Relaxed surfaces of Hf4N2P3 (P63/mmc)

Miller indices refer to the conventional cell with roughly a = 3.6 Å, c = 25.9 Å. A slab's termination, or an adsorbate's site, needn't be the most stable one. Unless it was free, the lattice is the bulk crystal's, which may come from another functional.

A (10-10) slab (24 Hf, 12 N and 18 P atoms), relaxed in r2SCAN:
54
Lattice="3.6253 0 0 0 25.6469 0 0 0 24.4187" pbc="T T F"
P 0 3.291 7.643
P 0 9.532 7.643
P 1.813 19.235 8.248
N 1.813 13.371 8.566
N 1.813 25.099 8.566
Hf 1.813 1.502 8.793
Hf 1.813 4.712 8.751
Hf 1.813 8.111 8.751
Hf 1.813 11.321 8.793
Hf 0 17.718 9.401
Hf 0 20.752 9.401
Hf 0 13.839 9.502
Hf 0 24.631 9.502
P 0 6.412 9.743
N 0 1.083 9.787
N 0 11.74 9.787
P 1.813 16.098 10.281
P 1.813 22.372 10.281
P 1.813 3.338 10.882
P 1.813 9.485 10.882
P 0 19.235 11.432
N 0 13.684 11.617
N 0 24.786 11.617
Hf 0 1.339 11.855
Hf 0 4.826 11.914
Hf 0 7.997 11.914
Hf 0 11.484 11.855
Hf 1.813 17.65 12.505
Hf 1.813 20.821 12.505
Hf 1.813 14.163 12.564
Hf 1.813 24.308 12.564
N 1.813 0.861 12.801
N 1.813 11.963 12.801
P 1.813 6.412 12.987
P 0 16.162 13.537
P 0 22.309 13.537
P 0 3.274 14.137
P 0 9.549 14.137
N 1.813 13.907 14.632
N 1.813 24.563 14.632
P 1.813 19.235 14.676
Hf 1.813 1.016 14.917
Hf 1.813 11.808 14.917
Hf 1.813 4.895 15.018
Hf 1.813 7.929 15.018
Hf 0 14.326 15.626
Hf 0 24.145 15.626
Hf 0 17.536 15.668
Hf 0 20.934 15.668
N 0 0.548 15.853
N 0 12.276 15.853
P 0 6.412 16.17
P 1.813 16.115 16.776
P 1.813 22.356 16.776

A (10-10) slab with CO added as an adsorbate (1 C, 48 Hf, 24 N, 1 O and 36 P atoms), relaxed in r2SCAN with the first 54 atoms held:
110
Lattice="7.2505 0 0 0 25.6469 0 0 0 24.4187" pbc="T T F"
P 0 3.291 6.393
P 3.625 3.291 6.393
P 0 9.532 6.393
P 3.625 9.532 6.393
P 1.813 19.235 6.998
P 5.438 19.235 6.998
N 1.813 13.371 7.316
N 5.438 13.371 7.316
N 1.813 25.099 7.316
N 5.438 25.099 7.316
Hf 1.813 1.502 7.543
Hf 5.438 1.502 7.543
Hf 1.813 4.712 7.501
Hf 5.438 4.712 7.501
Hf 1.813 8.111 7.501
Hf 5.438 8.111 7.501
Hf 1.813 11.321 7.543
Hf 5.438 11.321 7.543
Hf 0 17.718 8.151
Hf 3.625 17.718 8.151
Hf 0 20.752 8.151
Hf 3.625 20.752 8.151
Hf 0 13.839 8.252
Hf 3.625 13.839 8.252
Hf 0 24.631 8.252
Hf 3.625 24.631 8.252
N 0 1.083 8.537
N 3.625 1.083 8.537
P 0 6.412 8.493
P 3.625 6.412 8.493
N 0 11.74 8.537
N 3.625 11.74 8.537
P 1.813 16.098 9.031
P 5.438 16.098 9.031
P 1.813 22.372 9.031
P 5.438 22.372 9.031
P 1.813 3.338 9.632
P 5.438 3.338 9.632
P 1.813 9.485 9.632
P 5.438 9.485 9.632
P 0 19.235 10.182
P 3.625 19.235 10.182
N 0 13.684 10.367
N 3.625 13.684 10.367
N 0 24.786 10.367
N 3.625 24.786 10.367
Hf 0 1.339 10.605
Hf 3.625 1.339 10.605
Hf 0 11.484 10.605
Hf 3.625 11.484 10.605
Hf 0 4.826 10.664
Hf 3.625 4.826 10.664
Hf 0 7.997 10.664
Hf 3.625 7.997 10.664
Hf 1.813 14.158 11.313
Hf 5.438 14.158 11.313
Hf 1.813 17.647 11.259
Hf 5.438 17.647 11.259
Hf 1.812 20.824 11.26
Hf 5.438 20.824 11.26
Hf 1.812 24.316 11.316
Hf 5.438 24.316 11.316
N 1.817 0.856 11.544
N 5.433 0.856 11.544
N 1.82 11.97 11.542
N 5.43 11.97 11.542
P 1.807 6.41 11.741
P 5.444 6.41 11.741
P 0 16.161 12.289
P 3.625 16.159 12.288
P 0 22.311 12.289
P 3.625 22.31 12.288
P 0 3.23 12.732
P 0 9.617 12.748
P 3.625 3.3 12.89
P 3.625 9.481 12.906
N 1.811 13.899 13.381
N 5.44 13.899 13.381
P 1.813 19.236 13.431
P 5.438 19.236 13.431
N 1.812 24.573 13.382
N 5.438 24.573 13.382
Hf 1.815 1.041 13.661
Hf 5.435 1.041 13.661
Hf 1.812 11.79 13.655
Hf 5.439 11.79 13.655
Hf 1.72 7.9 13.827
Hf 5.53 7.9 13.827
Hf 1.748 4.88 13.857
Hf 5.503 4.88 13.857
Hf 0 14.307 14.378
Hf 3.625 14.309 14.374
Hf 0 17.53 14.421
Hf 3.625 17.53 14.421
Hf 0 20.943 14.422
Hf 3.625 20.942 14.422
Hf 0 24.169 14.376
Hf 3.625 24.164 14.377
N 0 0.566 14.591
N 3.625 0.556 14.599
C 0 6.339 14.622
N 0 12.263 14.598
N 3.625 12.264 14.591
P 3.625 6.449 14.91
O 0 7.716 15.079
P 1.813 16.108 15.521
P 5.438 16.108 15.521
P 1.812 22.362 15.521
P 5.438 22.362 15.521
P 0 4.871 15.72

A (10-10) slab with CO added as an adsorbate (1 C, 48 Hf, 24 N, 1 O and 36 P atoms), relaxed in r2SCAN with the first 54 atoms held:
110
Lattice="7.2505 0 0 0 25.6469 0 0 0 24.4187" pbc="T T F"
P 0 3.291 6.393
P 3.625 3.291 6.393
P 0 9.532 6.393
P 3.625 9.532 6.393
P 1.813 19.235 6.998
P 5.438 19.235 6.998
N 1.813 13.371 7.316
N 5.438 13.371 7.316
N 1.813 25.099 7.316
N 5.438 25.099 7.316
Hf 1.813 1.502 7.543
Hf 5.438 1.502 7.543
Hf 1.813 4.712 7.501
Hf 5.438 4.712 7.501
Hf 1.813 8.111 7.501
Hf 5.438 8.111 7.501
Hf 1.813 11.321 7.543
Hf 5.438 11.321 7.543
Hf 0 17.718 8.151
Hf 3.625 17.718 8.151
Hf 0 20.752 8.151
Hf 3.625 20.752 8.151
Hf 0 13.839 8.252
Hf 3.625 13.839 8.252
Hf 0 24.631 8.252
Hf 3.625 24.631 8.252
N 0 1.083 8.537
N 3.625 1.083 8.537
P 0 6.412 8.493
P 3.625 6.412 8.493
N 0 11.74 8.537
N 3.625 11.74 8.537
P 1.813 16.098 9.031
P 5.438 16.098 9.031
P 1.813 22.372 9.031
P 5.438 22.372 9.031
P 1.813 3.338 9.632
P 5.438 3.338 9.632
P 1.813 9.485 9.632
P 5.438 9.485 9.632
P 0 19.235 10.182
P 3.625 19.235 10.182
N 0 13.684 10.367
N 3.625 13.684 10.367
N 0 24.786 10.367
N 3.625 24.786 10.367
Hf 0 1.339 10.605
Hf 3.625 1.339 10.605
Hf 0 11.484 10.605
Hf 3.625 11.484 10.605
Hf 0 4.826 10.664
Hf 3.625 4.826 10.664
Hf 0 7.997 10.664
Hf 3.625 7.997 10.664
Hf 1.813 14.161 11.314
Hf 5.438 14.161 11.315
Hf 1.813 17.65 11.259
Hf 5.438 17.65 11.259
Hf 1.813 20.822 11.259
Hf 5.438 20.822 11.259
Hf 1.813 24.309 11.314
Hf 5.438 24.312 11.315
N 1.813 0.859 11.547
N 5.438 0.861 11.549
N 1.813 11.961 11.552
N 5.438 11.961 11.553
P 1.812 6.42 11.737
P 5.438 6.416 11.719
P 0 16.16 12.289
P 3.625 16.16 12.289
P 0 22.312 12.289
P 3.625 22.312 12.289
P 0.02 3.26 12.868
P 3.606 3.26 12.869
P 3.63 9.541 12.895
P 7.246 9.541 12.895
N 1.813 13.907 13.383
N 5.438 13.906 13.384
P 1.813 19.237 13.428
P 5.438 19.237 13.428
N 1.813 24.567 13.383
N 5.438 24.569 13.383
Hf 1.813 1.021 13.664
Hf 5.438 1.025 13.666
Hf 1.813 11.809 13.668
Hf 5.438 11.806 13.67
Hf 5.438 4.826 13.821
Hf 1.813 4.9 13.752
Hf 1.813 7.933 13.782
Hf 5.438 7.888 13.758
Hf 0 14.326 14.377
Hf 3.625 14.326 14.377
Hf 0 17.537 14.418
Hf 3.625 17.537 14.418
Hf 0 20.939 14.42
Hf 3.625 20.939 14.42
Hf -0.001 24.154 14.378
Hf 3.626 24.154 14.378
N 0 0.557 14.603
N 3.626 0.557 14.603
N 0 12.276 14.604
N 3.625 12.276 14.604
P 0.008 6.401 14.922
P 3.619 6.401 14.922
P 1.813 16.116 15.526
P 5.438 16.116 15.526
P 1.813 22.361 15.525
P 5.438 22.361 15.525
C 5.44 3.749 15.857
O 5.44 3.276 16.886

A (0001) slab (8 Hf, 4 N and 6 P atoms), relaxed in r2SCAN:
18
Lattice="3.6253 0 0 -1.8126 3.1396 0 0 0 38.877" pbc="T T F"
N 1.813 1.047 7.456
Hf 0 2.093 7.948
P 0 0 9.868
Hf 0 2.093 11.386
P 1.813 1.047 13.02
Hf 0 2.093 14.648
P 0 0 16.171
Hf 0 2.093 18.143
N 1.813 1.047 18.553
N 0 2.093 20.324
Hf 1.813 1.047 20.734
P 0 0 22.706
Hf 1.813 1.047 24.229
P 0 2.093 25.857
Hf 1.813 1.047 27.491
P 0 0 29.009
Hf 1.813 1.047 30.929
N 0 2.093 31.421

A (0001) slab with CO added as an adsorbate (1 C, 24 Hf, 12 N, 1 O and 18 P atoms), relaxed in r2SCAN with the first 27 atoms held:
56
Lattice="0 6.2791 0 -5.4379 3.1396 0 0 0 38.877" pbc="T T F"
N -1.813 1.047 6.206
N -3.625 4.186 6.206
N 0 4.186 6.206
Hf -3.625 2.093 6.698
Hf 0 2.093 6.698
Hf -1.813 5.233 6.698
P 0 0 8.618
P -1.813 3.14 8.618
P -3.625 6.279 8.618
Hf -3.625 2.093 10.136
Hf 0 2.093 10.136
Hf -1.813 5.233 10.136
P -1.813 1.047 11.77
P -3.625 4.186 11.77
P 0 4.186 11.77
Hf -3.625 2.093 13.398
Hf 0 2.093 13.398
Hf -1.813 5.233 13.398
P 0 0 14.921
P -1.813 3.14 14.921
P -3.625 6.279 14.921
Hf -3.625 2.093 16.893
Hf 0 2.093 16.893
Hf -1.813 5.233 16.893
N -1.813 1.047 17.303
N -3.625 4.186 17.303
N 0 4.186 17.303
N -3.625 2.093 19.073
N 0 2.093 19.073
N -1.813 5.233 19.073
Hf -1.813 1.047 19.483
Hf -3.625 4.186 19.483
Hf 0 4.186 19.483
P -5.437 3.14 21.455
P -1.813 3.141 21.455
P -3.626 6.279 21.455
Hf -1.813 1.047 22.979
Hf -3.625 4.187 22.983
Hf 0 4.187 22.983
P -3.627 2.095 24.608
P -5.436 5.234 24.608
P -1.813 5.231 24.608
Hf -1.813 1.047 26.224
Hf -3.625 4.187 26.245
Hf 0 4.187 26.245
P -0.011 0.007 27.762
P -1.813 3.128 27.763
P -3.614 6.286 27.762
Hf -3.624 4.189 29.661
Hf 0 4.189 29.661
Hf -1.813 1.047 29.772
N -3.655 2.113 30.181
N -1.812 5.2 30.181
N -5.408 5.253 30.181
C -1.803 1.094 32.114
O -1.794 1.138 33.241

A (0001) slab with CO added as an adsorbate (1 C, 24 Hf, 12 N, 1 O and 18 P atoms), relaxed in r2SCAN with the first 27 atoms held:
56
Lattice="0 6.2791 0 -5.4379 3.1396 0 0 0 38.877" pbc="T T F"
N -1.813 1.047 6.206
N -3.625 4.186 6.206
N 0 4.186 6.206
Hf -3.625 2.093 6.698
Hf 0 2.093 6.698
Hf -1.813 5.233 6.698
P 0 0 8.618
P -1.813 3.14 8.618
P -3.625 6.279 8.618
Hf -3.625 2.093 10.136
Hf 0 2.093 10.136
Hf -1.813 5.233 10.136
P -1.813 1.047 11.77
P -3.625 4.186 11.77
P 0 4.186 11.77
Hf -3.625 2.093 13.398
Hf 0 2.093 13.398
Hf -1.813 5.233 13.398
P 0 0 14.921
P -1.813 3.14 14.921
P -3.625 6.279 14.921
Hf -3.625 2.093 16.893
Hf 0 2.093 16.893
Hf -1.813 5.233 16.893
N -1.813 1.047 17.303
N -3.625 4.186 17.303
N 0 4.186 17.303
N -3.624 2.092 19.073
N -0.001 2.093 19.073
N -1.813 5.231 19.073
Hf -3.626 4.185 19.482
Hf -5.437 7.326 19.483
Hf -1.812 7.324 19.483
P 0 6.276 21.449
P -1.813 3.136 21.458
P -3.625 6.275 21.453
Hf -3.629 4.183 22.982
Hf -5.437 7.324 22.978
Hf -1.813 7.319 22.977
P -3.623 2.092 24.607
P -0.001 2.087 24.601
P -1.817 5.227 24.606
Hf -3.624 4.186 26.241
Hf -5.437 7.321 26.229
Hf -1.813 7.319 26.233
P -3.644 6.293 27.75
P -0.013 6.262 27.742
P -1.78 3.127 27.778
Hf -3.498 4.137 29.579
Hf -1.891 7.294 29.727
Hf -5.425 7.444 29.822
N -5.275 5.13 30.149
N -1.846 5.29 30.15
N -3.665 2.148 30.171
C -0.693 2.288 31.158
O -0.522 3.411 31.743
